Relaxed structures from a DFT study of Ta on Ru's site at the top of the slip by 1/3[-12-10] on (10-10) in Ru (P63/mmc)

They can include metastable forms and reference structures, such as a clean host or a free molecule. Learned potentials proposed many of the starting structures, and made any amorphous part.

A guest at one site (Ru143Ta), relaxed in r2SCAN with the slip held:
144
Lattice="5.4086 -8.5252 0 5.4086 8.5252 0 0.2704 0 21.2724" pbc="T T T"
Ru 5.408 -5.328 0.714
Ru 2.704 -1.066 0.711
Ru 5.409 -1.066 0.714
Ru 8.113 -1.065 0.712
Ru 2.704 3.197 0.711
Ru 5.409 3.198 0.714
Ru 8.113 3.196 0.712
Ru 5.408 7.459 0.714
Ru 4.056 -3.197 1.492
Ru 6.761 -3.197 1.492
Ru 1.352 1.066 1.49
Ru 4.057 1.066 1.491
Ru 6.76 1.066 1.496
Ru 9.466 1.066 1.497
Ru 4.056 5.328 1.492
Ru 6.761 5.328 1.492
Ru 4.055 -5.327 3.044
Ru 6.76 -5.329 3.045
Ru 1.352 -1.065 3.045
Ru 4.056 -1.065 3.045
Ru 6.762 -1.067 3.043
Ru 9.464 -1.067 3.044
Ru 4.056 3.197 3.045
Ru 6.762 3.198 3.043
Ru 5.408 -7.46 3.827
Ru 2.704 -3.195 3.83
Ru 5.409 -3.198 3.824
Ru 8.112 -3.199 3.83
Ru 2.703 1.066 3.833
Ru 5.412 1.066 3.826
Ru 8.112 1.066 3.826
Ru 5.409 5.329 3.824
Ru 5.408 -5.329 5.396
Ru 2.704 -1.058 5.411
Ru 5.411 -1.066 5.393
Ru 8.112 -1.07 5.404
Ru 2.704 3.189 5.411
Ru 5.411 3.198 5.393
Ru 8.112 3.201 5.404
Ru 5.408 7.46 5.396
Ru 4.056 -3.207 6.186
Ru 6.761 -3.191 6.181
Ru 1.353 1.066 6.191
Ru 4.059 1.066 6.166
Ru 6.76 1.066 6.2
Ru 9.461 1.066 6.188
Ru 4.056 5.339 6.186
Ru 6.761 5.322 6.181
Ru 4.056 -5.32 7.673
Ru 6.753 -5.303 7.666
Ru 1.345 -1.09 7.666
Ru 4.064 -1.09 7.658
Ru 6.761 -1.075 7.671
Ru 9.465 -1.074 7.673
Ru 4.064 3.221 7.658
Ru 6.761 3.206 7.671
Ru 5.353 -7.46 8.559
Ru 2.695 -3.178 8.563
Ru 5.416 -3.194 8.584
Ru 8.104 -3.216 8.563
Ta 2.721 1.066 8.637
Ru 5.443 1.066 8.571
Ru 8.12 1.066 8.555
Ru 5.416 5.325 8.584
Ru 4.335 -5.358 10.234
Ru 7.027 -5.264 10.241
Ru 1.619 -1.129 10.241
Ru 7.028 -1.074 10.229
Ru 4.326 -1.033 10.229
Ru 9.743 -1.036 10.234
Ru 4.326 3.164 10.229
Ru 7.028 3.206 10.229
Ru 5.711 -7.46 11.115
Ru 2.987 -3.203 11.125
Ru 5.659 -3.189 11.134
Ru 8.396 -3.191 11.125
Ru 5.686 1.066 11.129
Ru 8.375 1.066 11.126
Ru 5.659 5.32 11.134
Ru 2.961 1.066 11.176
Ru 5.678 -5.328 12.597
Ru 2.975 -1.075 12.6
Ru 5.679 -1.063 12.601
Ru 8.384 -1.063 12.594
Ru 2.975 3.207 12.6
Ru 5.679 3.194 12.601
Ru 8.384 3.194 12.594
Ru 5.678 7.46 12.597
Ru 4.326 -3.201 13.399
Ru 7.03 -3.193 13.392
Ru 1.616 1.066 13.413
Ru 4.334 1.066 13.413
Ru 7.034 1.066 13.395
Ru 9.736 1.066 13.385
Ru 4.326 5.332 13.399
Ru 7.03 5.324 13.392
Ru 4.326 -5.33 14.966
Ru 7.032 -5.324 14.968
Ru 1.624 -1.069 14.968
Ru 4.326 -1.069 14.971
Ru 7.031 -1.065 14.967
Ru 9.735 -1.064 14.966
Ru 4.326 3.2 14.971
Ru 7.031 3.196 14.967
Ru 5.68 -7.46 15.748
Ru 2.974 -3.198 15.749
Ru 5.679 -3.197 15.748
Ru 8.382 -3.196 15.749
Ru 5.677 1.066 15.748
Ru 8.384 1.066 15.747
Ru 5.679 5.329 15.748
Ru 2.975 1.066 15.75
Ru 5.678 -5.328 17.302
Ru 2.974 -1.066 17.301
Ru 5.679 -1.065 17.301
Ru 8.384 -1.065 17.3
Ru 2.974 3.197 17.301
Ru 5.679 3.197 17.301
Ru 8.384 3.196 17.3
Ru 5.678 7.46 17.302
Ru 4.326 -3.197 18.082
Ru 7.032 -3.196 18.083
Ru 1.622 1.066 18.083
Ru 4.327 1.066 18.083
Ru 7.033 1.066 18.083
Ru 9.734 1.066 18.084
Ru 4.326 5.329 18.082
Ru 7.032 5.327 18.083
Ru 4.327 -5.328 19.646
Ru 7.031 -5.328 19.646
Ru 1.623 -1.066 19.646
Ru 4.327 -1.066 19.646
Ru 7.031 -1.066 19.646
Ru 9.736 -1.066 19.646
Ru 4.327 3.197 19.646
Ru 7.031 3.197 19.646
Ru 5.68 -7.46 20.421
Ru 2.975 -3.197 20.418
Ru 5.679 -3.197 20.42
Ru 8.383 -3.197 20.418
Ru 2.975 1.066 20.419
Ru 5.678 1.066 20.421
Ru 8.383 1.066 20.416
Ru 5.679 5.328 20.42

A guest at one site (Ru143Ta), relaxed in r2SCAN with the slip held:
144
Lattice="5.4086 -8.5252 0 5.4086 8.5252 0 0.2704 0 21.2724" pbc="T T T"
Ru 5.409 -5.328 0.709
Ru 2.705 -1.066 0.712
Ru 5.408 -1.065 0.712
Ru 8.113 -1.065 0.712
Ru 2.705 3.197 0.709
Ru 5.408 3.197 0.716
Ru 8.113 3.197 0.716
Ru 5.408 7.459 0.712
Ru 4.056 -3.196 1.49
Ru 6.761 -3.197 1.495
Ru 1.352 1.065 1.495
Ru 4.057 1.065 1.489
Ru 6.761 1.065 1.493
Ru 9.464 1.065 1.49
Ru 4.057 5.329 1.489
Ru 6.761 5.329 1.493
Ru 4.059 -5.328 3.042
Ru 1.353 -1.068 3.046
Ru 4.057 -1.066 3.043
Ru 6.761 -1.064 3.046
Ru 9.466 -1.066 3.043
Ru 4.052 3.197 3.042
Ru 6.76 3.197 3.043
Ru 6.76 -5.328 3.053
Ru 5.409 -7.464 3.827
Ru 2.706 -3.2 3.824
Ru 5.409 -3.192 3.827
Ru 8.113 -3.192 3.83
Ru 2.704 1.06 3.83
Ru 5.407 1.069 3.824
Ru 8.115 1.069 3.824
Ru 5.407 5.325 3.824
Ru 5.38 -5.328 5.38
Ru 2.712 -1.08 5.399
Ru 5.405 -1.054 5.396
Ru 8.12 -1.051 5.399
Ru 2.73 3.197 5.378
Ru 5.404 3.197 5.403
Ru 8.112 3.197 5.399
Ru 5.405 7.447 5.396
Ru 4.058 -3.201 6.2
Ru 6.763 -3.185 6.193
Ru 1.355 1.054 6.193
Ru 4.054 1.071 6.197
Ru 6.759 1.067 6.195
Ru 9.466 1.069 6.2
Ru 4.054 5.323 6.197
Ru 6.759 5.327 6.195
Ru 4.039 -5.328 7.676
Ta 6.733 -5.328 7.743
Ru 1.358 -1.065 7.668
Ru 4.067 -1.064 7.655
Ru 6.767 -1.066 7.668
Ru 9.476 -1.067 7.655
Ru 4.065 3.197 7.676
Ru 6.764 3.197 7.668
Ru 5.384 -7.537 8.584
Ru 2.699 -3.177 8.561
Ru 5.384 -3.119 8.584
Ru 8.14 -3.129 8.582
Ru 2.731 0.998 8.582
Ru 8.108 1.046 8.561
Ru 5.411 1.067 8.566
Ru 5.411 5.327 8.566
Ru 4.347 -5.328 10.222
Ru 1.611 -1.062 10.235
Ru 7.02 -1.069 10.235
Ru 9.722 -1.082 10.238
Ru 4.313 -1.049 10.238
Ru 4.331 3.197 10.239
Ru 7.035 3.197 10.227
Ru 7.053 -5.328 10.286
Ru 5.675 -7.452 11.132
Ru 2.978 -3.201 11.117
Ru 5.675 -3.205 11.132
Ru 8.384 -3.205 11.134
Ru 2.975 1.074 11.134
Ru 5.679 1.07 11.124
Ru 8.387 1.07 11.117
Ru 5.679 5.323 11.124
Ru 5.673 -5.328 12.616
Ru 2.972 -1.067 12.594
Ru 5.677 -1.065 12.594
Ru 8.38 -1.065 12.594
Ru 2.988 3.197 12.625
Ru 5.682 3.197 12.599
Ru 8.383 3.197 12.593
Ru 5.677 7.459 12.594
Ru 4.324 -3.196 13.394
Ru 7.03 -3.195 13.398
Ru 1.622 1.064 13.398
Ru 4.329 1.06 13.396
Ru 7.032 1.065 13.391
Ru 9.733 1.065 13.394
Ru 4.329 5.334 13.396
Ru 7.032 5.329 13.391
Ru 4.328 -5.328 14.966
Ru 7.031 -5.328 14.972
Ru 1.622 -1.067 14.965
Ru 4.327 -1.066 14.964
Ru 7.03 -1.065 14.965
Ru 9.735 -1.065 14.964
Ru 4.326 3.197 14.963
Ru 7.033 3.197 14.963
Ru 5.678 -7.46 15.748
Ru 2.975 -3.197 15.747
Ru 5.678 -3.196 15.748
Ru 8.384 -3.195 15.748
Ru 2.975 1.064 15.748
Ru 5.679 1.067 15.748
Ru 8.384 1.066 15.747
Ru 5.679 5.327 15.748
Ru 5.679 -5.328 17.301
Ru 2.974 -1.066 17.3
Ru 5.679 -1.065 17.301
Ru 8.383 -1.065 17.3
Ru 2.975 3.197 17.3
Ru 5.681 3.197 17.304
Ru 8.382 3.197 17.302
Ru 5.679 7.459 17.301
Ru 4.326 -3.197 18.082
Ru 7.031 -3.196 18.08
Ru 1.622 1.064 18.08
Ru 4.327 1.066 18.082
Ru 7.031 1.065 18.079
Ru 9.735 1.066 18.082
Ru 4.327 5.328 18.082
Ru 7.031 5.328 18.079
Ru 4.329 -5.328 19.647
Ru 7.031 -5.328 19.644
Ru 1.623 -1.066 19.642
Ru 4.327 -1.066 19.645
Ru 7.031 -1.065 19.642
Ru 9.736 -1.066 19.645
Ru 4.324 3.197 19.647
Ru 7.031 3.197 19.64
Ru 5.68 -7.46 20.418
Ru 2.975 -3.198 20.421
Ru 5.68 -3.196 20.418
Ru 8.382 -3.196 20.418
Ru 2.973 1.065 20.418
Ru 5.678 1.067 20.421
Ru 8.384 1.067 20.421
Ru 5.678 5.327 20.421

A guest at one site (Ru143Ta), relaxed in r2SCAN with the slip held:
144
Lattice="5.4086 -8.5252 0 5.4086 8.5252 0 0.2704 0 21.2724" pbc="T T T"
Ru 5.409 -5.329 0.711
Ru 2.704 -1.066 0.711
Ru 5.41 -1.066 0.708
Ru 8.112 -1.067 0.709
Ru 2.704 3.197 0.711
Ru 5.41 3.198 0.708
Ru 8.112 3.198 0.709
Ru 5.409 7.46 0.711
Ru 4.056 -3.197 1.488
Ru 6.761 -3.198 1.495
Ru 1.352 1.066 1.495
Ru 4.06 1.066 1.491
Ru 6.761 1.066 1.489
Ru 9.461 1.066 1.49
Ru 4.056 5.328 1.488
Ru 6.761 5.329 1.495
Ru 4.058 -5.327 3.04
Ru 6.76 -5.333 3.049
Ru 1.352 -1.061 3.049
Ru 4.055 -1.067 3.042
Ru 6.761 -1.064 3.047
Ru 9.467 -1.067 3.04
Ru 4.055 3.198 3.042
Ru 6.761 3.195 3.047
Ru 5.405 -7.46 3.809
Ru 2.701 -3.204 3.819
Ru 5.412 -3.189 3.819
Ru 8.11 -3.189 3.819
Ru 2.708 1.066 3.809
Ru 5.403 1.066 3.829
Ru 8.118 1.066 3.827
Ru 5.412 5.32 3.819
Ru 5.392 -5.304 5.397
Ru 2.721 -1.091 5.4
Ru 5.408 -1.075 5.401
Ru 8.113 -1.075 5.4
Ru 2.721 3.223 5.4
Ru 5.408 3.207 5.401
Ru 8.113 3.206 5.4
Ru 5.392 7.435 5.397
Ru 4.055 -3.199 6.212
Ru 6.76 -3.205 6.197
Ru 4.09 1.066 6.205
Ru 6.761 1.066 6.189
Ru 9.433 1.066 6.204
Ru 4.055 5.33 6.212
Ru 6.76 5.337 6.197
Ta 1.355 1.066 6.257
Ru 4.067 -5.332 7.67
Ru 6.756 -5.285 7.706
Ru 1.348 -1.109 7.706
Ru 4.047 -1.07 7.669
Ru 6.764 -1.063 7.664
Ru 9.476 -1.062 7.67
Ru 4.047 3.201 7.669
Ru 6.764 3.194 7.664
Ru 5.371 -7.46 8.598
Ru 2.71 -3.24 8.571
Ru 8.119 -3.154 8.571
Ru 5.399 -3.138 8.57
Ru 2.746 1.066 8.608
Ru 5.42 1.066 8.563
Ru 8.103 1.066 8.561
Ru 5.399 5.269 8.57
Ru 7.035 -5.37 10.246
Ru 4.327 -5.316 10.232
Ru 4.325 -1.052 10.236
Ru 7.029 -1.058 10.229
Ru 9.736 -1.078 10.232
Ru 1.626 -1.024 10.246
Ru 4.325 3.184 10.236
Ru 7.029 3.189 10.229
Ru 5.674 -7.46 11.146
Ru 2.97 -3.189 11.122
Ru 5.683 -3.203 11.118
Ru 8.378 -3.205 11.122
Ru 5.674 1.066 11.128
Ru 8.391 1.066 11.121
Ru 5.683 5.334 11.118
Ru 2.978 1.066 11.155
Ru 5.676 -5.325 12.598
Ru 2.98 -1.069 12.607
Ru 5.678 -1.068 12.596
Ru 8.382 -1.068 12.593
Ru 2.98 3.2 12.607
Ru 5.678 3.199 12.596
Ru 8.382 3.199 12.593
Ru 5.676 7.457 12.598
Ru 4.328 -3.199 13.39
Ru 7.031 -3.197 13.392
Ru 1.622 1.066 13.397
Ru 4.33 1.066 13.404
Ru 7.031 1.066 13.388
Ru 9.732 1.066 13.398
Ru 4.328 5.33 13.39
Ru 7.031 5.328 13.392
Ru 4.327 -5.328 14.965
Ru 7.03 -5.328 14.967
Ru 1.622 -1.066 14.967
Ru 4.327 -1.067 14.965
Ru 7.031 -1.066 14.964
Ru 9.735 -1.066 14.965
Ru 4.327 3.198 14.965
Ru 7.031 3.198 14.964
Ru 5.679 -7.46 15.749
Ru 2.975 -3.198 15.746
Ru 5.679 -3.197 15.747
Ru 8.384 -3.196 15.746
Ru 2.975 1.066 15.748
Ru 5.68 1.066 15.749
Ru 8.383 1.066 15.747
Ru 5.679 5.328 15.747
Ru 5.678 -5.328 17.299
Ru 2.975 -1.066 17.298
Ru 5.68 -1.066 17.299
Ru 8.383 -1.066 17.298
Ru 2.975 3.197 17.298
Ru 5.68 3.197 17.299
Ru 8.383 3.197 17.298
Ru 5.678 7.459 17.299
Ru 4.327 -3.197 18.08
Ru 7.031 -3.197 18.078
Ru 1.622 1.066 18.079
Ru 4.328 1.066 18.082
Ru 7.031 1.066 18.076
Ru 9.734 1.066 18.081
Ru 4.327 5.328 18.08
Ru 7.031 5.329 18.078
Ru 4.327 -5.328 19.645
Ru 7.031 -5.329 19.643
Ru 1.623 -1.065 19.643
Ru 4.326 -1.066 19.645
Ru 7.031 -1.065 19.644
Ru 9.736 -1.066 19.645
Ru 4.326 3.197 19.645
Ru 7.031 3.196 19.644
Ru 5.679 -7.46 20.415
Ru 2.975 -3.197 20.417
Ru 5.679 -3.197 20.417
Ru 8.383 -3.197 20.417
Ru 2.975 1.066 20.416
Ru 5.677 1.066 20.42
Ru 8.386 1.066 20.422
Ru 5.679 5.329 20.417

A guest at one site (Ru143Ta), relaxed in r2SCAN with the slip held:
144
Lattice="5.4086 -8.5252 0 5.4086 8.5252 0 0.2704 0 21.2724" pbc="T T T"
Ru 5.374 -5.328 0.704
Ru 2.704 -1.051 0.715
Ru 5.409 -1.066 0.7
Ru 8.113 -1.081 0.715
Ta 2.704 3.197 0.714
Ru 5.443 3.197 0.704
Ru 8.113 3.197 0.722
Ru 5.409 7.46 0.7
Ru 4.056 -3.19 1.499
Ru 6.743 -3.174 1.51
Ru 1.335 1.042 1.51
Ru 4.074 1.043 1.509
Ru 6.761 1.059 1.499
Ru 9.464 1.059 1.499
Ru 6.761 5.335 1.499
Ru 4.074 5.351 1.509
Ru 4.058 -5.328 3.056
Ru 6.754 -5.328 3.082
Ru 1.357 -1.074 3.062
Ru 4.051 -1.074 3.062
Ru 6.766 -1.057 3.062
Ru 9.46 -1.057 3.062
Ru 4.064 3.197 3.082
Ru 6.759 3.197 3.056
Ru 5.409 -7.463 3.843
Ru 2.704 -3.196 3.834
Ru 5.409 -3.193 3.843
Ru 8.113 -3.201 3.83
Ru 2.704 1.069 3.83
Ru 5.409 1.062 3.843
Ru 8.113 1.065 3.834
Ru 5.409 5.332 3.843
Ru 5.403 -5.328 5.415
Ru 2.704 -1.064 5.407
Ru 5.408 -1.066 5.415
Ru 8.113 -1.067 5.407
Ru 2.704 3.197 5.408
Ru 5.414 3.197 5.416
Ru 8.113 3.197 5.411
Ru 5.408 7.46 5.415
Ru 4.055 -3.195 6.21
Ru 6.759 -3.198 6.207
Ru 1.351 1.067 6.207
Ru 4.058 1.067 6.207
Ru 6.762 1.064 6.21
Ru 9.463 1.064 6.21
Ru 4.058 5.327 6.207
Ru 6.762 5.33 6.21
Ru 4.055 -5.328 7.676
Ru 6.762 -5.328 7.682
Ru 1.354 -1.064 7.678
Ru 4.055 -1.064 7.679
Ru 6.763 -1.067 7.678
Ru 9.463 -1.067 7.679
Ru 4.054 3.197 7.682
Ru 6.763 3.197 7.676
Ru 5.409 -7.46 8.566
Ru 2.704 -3.198 8.567
Ru 5.409 -3.196 8.566
Ru 8.113 -3.197 8.568
Ru 2.704 1.065 8.568
Ru 5.409 1.066 8.566
Ru 8.113 1.067 8.567
Ru 5.409 5.328 8.566
Ru 4.327 -5.328 10.233
Ru 7.03 -5.328 10.234
Ru 1.622 -1.065 10.234
Ru 4.328 -1.066 10.233
Ru 7.03 -1.066 10.234
Ru 9.736 -1.066 10.233
Ru 4.329 3.197 10.232
Ru 7.03 3.197 10.235
Ru 5.679 -7.46 11.121
Ru 2.975 -3.196 11.12
Ru 5.679 -3.197 11.121
Ru 8.384 -3.197 11.12
Ru 2.975 1.066 11.12
Ru 5.679 1.066 11.122
Ru 8.383 1.065 11.12
Ru 5.679 5.328 11.122
Ru 5.679 -5.328 12.594
Ru 2.975 -1.065 12.59
Ru 5.679 -1.066 12.594
Ru 8.384 -1.066 12.59
Ru 2.975 3.197 12.591
Ru 5.678 3.197 12.595
Ru 8.383 3.197 12.587
Ru 5.679 7.46 12.594
Ru 4.327 -3.197 13.388
Ru 7.032 -3.197 13.387
Ru 1.623 1.065 13.387
Ru 4.326 1.065 13.387
Ru 7.031 1.066 13.388
Ru 9.735 1.066 13.388
Ru 4.326 5.329 13.387
Ru 7.031 5.328 13.388
Ru 4.328 -5.328 14.962
Ru 7.03 -5.328 14.956
Ru 1.623 -1.066 14.96
Ru 4.326 -1.066 14.96
Ru 7.032 -1.066 14.96
Ru 9.735 -1.066 14.96
Ru 4.327 3.197 14.956
Ru 7.03 3.197 14.962
Ru 5.678 -7.46 15.738
Ru 2.975 -3.196 15.742
Ru 5.678 -3.196 15.738
Ru 8.383 -3.197 15.743
Ru 2.975 1.066 15.743
Ru 5.68 1.065 15.738
Ru 8.383 1.065 15.742
Ru 5.68 5.329 15.738
Ru 5.678 -5.328 17.289
Ru 2.975 -1.069 17.294
Ru 5.679 -1.066 17.292
Ru 8.383 -1.062 17.294
Ru 2.974 3.197 17.297
Ru 5.68 3.197 17.289
Ru 8.383 3.197 17.289
Ru 5.679 7.459 17.292
Ru 4.327 -3.201 18.074
Ru 7.03 -3.192 18.075
Ru 1.622 1.06 18.075
Ru 4.328 1.061 18.075
Ru 7.031 1.069 18.074
Ru 9.736 1.069 18.074
Ru 4.328 5.333 18.075
Ru 7.031 5.325 18.074
Ru 4.331 -5.328 19.643
Ru 7.007 -5.328 19.622
Ru 1.613 -1.079 19.641
Ru 4.336 -1.079 19.641
Ru 7.022 -1.052 19.641
Ru 9.745 -1.052 19.641
Ru 4.351 3.197 19.622
Ru 7.026 3.197 19.643
Ru 5.682 -7.46 20.422
Ru 2.975 -3.197 20.422
Ru 5.682 -3.197 20.422
Ru 8.383 -3.169 20.401
Ru 2.975 1.038 20.401
Ru 5.676 1.066 20.422
Ru 8.383 1.066 20.422
Ru 5.676 5.328 20.422

A guest at one site (Ru143Ta), relaxed in r2SCAN with the slip held:
144
Lattice="5.4086 -8.5252 0 5.4086 8.5252 0 0.2704 0 21.2724" pbc="T T T"
Ru 5.399 -5.328 0.749
Ru 2.7 -1.074 0.727
Ru 5.412 -1.058 0.727
Ru 8.109 -1.058 0.727
Ru 2.713 3.197 0.749
Ru 5.405 3.197 0.719
Ru 8.116 3.197 0.719
Ru 5.412 7.452 0.727
Ru 4.057 -3.195 1.506
Ru 6.761 -3.2 1.494
Ru 1.352 1.069 1.494
Ru 4.056 1.063 1.506
Ru 6.761 1.065 1.499
Ru 9.465 1.063 1.506
Ru 4.056 5.331 1.506
Ru 6.761 5.329 1.499
Ru 4.051 -5.328 3.06
Ru 6.761 -5.328 3.053
Ru 1.352 -1.063 3.053
Ru 4.057 -1.066 3.059
Ru 6.761 -1.068 3.053
Ru 9.465 -1.065 3.059
Ru 4.062 3.197 3.06
Ru 6.761 3.197 3.059
Ru 5.408 -7.459 3.838
Ru 2.702 -3.195 3.84
Ru 5.408 -3.198 3.838
Ru 8.114 -3.197 3.838
Ru 2.705 1.066 3.838
Ru 5.411 1.064 3.839
Ru 8.11 1.064 3.84
Ru 5.411 5.33 3.839
Ru 5.408 -5.328 5.414
Ru 2.705 -1.065 5.41
Ru 5.408 -1.066 5.41
Ru 8.114 -1.066 5.41
Ru 2.705 3.197 5.413
Ru 5.406 3.197 5.407
Ru 8.115 3.197 5.407
Ru 5.408 7.46 5.41
Ru 4.057 -3.196 6.203
Ru 6.761 -3.197 6.204
Ru 1.352 1.066 6.204
Ru 4.056 1.065 6.203
Ru 6.761 1.066 6.204
Ru 9.465 1.065 6.203
Ru 4.056 5.329 6.203
Ru 6.761 5.328 6.204
Ru 4.056 -5.328 7.677
Ru 6.761 -5.328 7.676
Ru 1.352 -1.065 7.678
Ru 4.057 -1.065 7.677
Ru 6.761 -1.066 7.678
Ru 9.465 -1.066 7.677
Ru 4.057 3.197 7.677
Ru 6.76 3.197 7.679
Ru 5.409 -7.46 8.564
Ru 2.705 -3.197 8.564
Ru 5.409 -3.197 8.564
Ru 8.112 -3.197 8.564
Ru 2.703 1.066 8.564
Ru 5.408 1.067 8.566
Ru 8.114 1.066 8.564
Ru 5.408 5.327 8.566
Ru 4.328 -5.328 10.231
Ru 7.032 -5.328 10.23
Ru 1.622 -1.067 10.228
Ru 4.327 -1.066 10.231
Ru 7.031 -1.064 10.228
Ru 9.735 -1.065 10.231
Ru 4.326 3.197 10.231
Ru 7.031 3.197 10.226
Ru 5.68 -7.46 11.118
Ru 2.974 -3.198 11.119
Ru 5.68 -3.196 11.118
Ru 8.382 -3.196 11.118
Ru 2.973 1.064 11.118
Ru 5.68 1.066 11.119
Ru 8.382 1.067 11.119
Ru 5.68 5.327 11.119
Ru 5.679 -5.328 12.587
Ru 2.974 -1.066 12.591
Ru 5.679 -1.065 12.592
Ru 8.383 -1.065 12.591
Ru 2.975 3.197 12.587
Ru 5.677 3.197 12.594
Ru 8.385 3.197 12.595
Ru 5.679 7.459 12.592
Ru 4.326 -3.196 13.382
Ru 7.031 -3.196 13.388
Ru 1.622 1.065 13.388
Ru 4.328 1.065 13.382
Ru 7.031 1.066 13.386
Ru 9.735 1.065 13.382
Ru 4.328 5.329 13.382
Ru 7.031 5.328 13.386
Ru 4.326 -5.328 14.95
Ru 7.031 -5.328 14.961
Ru 1.623 -1.07 14.959
Ru 4.327 -1.065 14.955
Ru 7.031 -1.061 14.959
Ru 9.735 -1.066 14.955
Ru 4.327 3.197 14.95
Ru 7.031 3.197 14.954
Ru 5.677 -7.465 15.739
Ru 2.976 -3.201 15.738
Ru 5.677 -3.192 15.739
Ru 8.385 -3.192 15.739
Ru 2.976 1.06 15.739
Ru 5.678 1.07 15.738
Ru 8.384 1.069 15.738
Ru 5.678 5.324 15.738
Ru 5.657 -5.328 17.276
Ru 2.984 -1.079 17.294
Ru 5.67 -1.052 17.294
Ru 8.392 -1.052 17.294
Ru 2.997 3.197 17.276
Ru 5.674 3.197 17.296
Ru 8.388 3.197 17.295
Ru 5.67 7.446 17.294
Ru 4.33 -3.197 18.082
Ru 7.031 -3.17 18.058
Ru 1.623 1.039 18.058
Ru 4.324 1.066 18.082
Ru 7.031 1.066 18.081
Ru 9.738 1.066 18.082
Ru 4.324 5.328 18.082
Ru 7.031 5.328 18.081
Ru 4.291 -5.328 19.635
Ta 7.031 -5.328 19.641
Ru 1.623 -1.05 19.646
Ru 4.327 -1.066 19.63
Ru 7.031 -1.081 19.646
Ru 9.735 -1.066 19.63
Ru 4.363 3.197 19.634
Ru 7.031 3.197 19.654
Ru 5.661 -7.481 20.435
Ru 2.973 -3.189 20.423
Ru 5.661 -3.175 20.435
Ru 8.401 -3.176 20.435
Ru 2.992 1.045 20.435
Ru 5.681 1.058 20.423
Ru 8.382 1.058 20.423
Ru 5.681 5.336 20.423
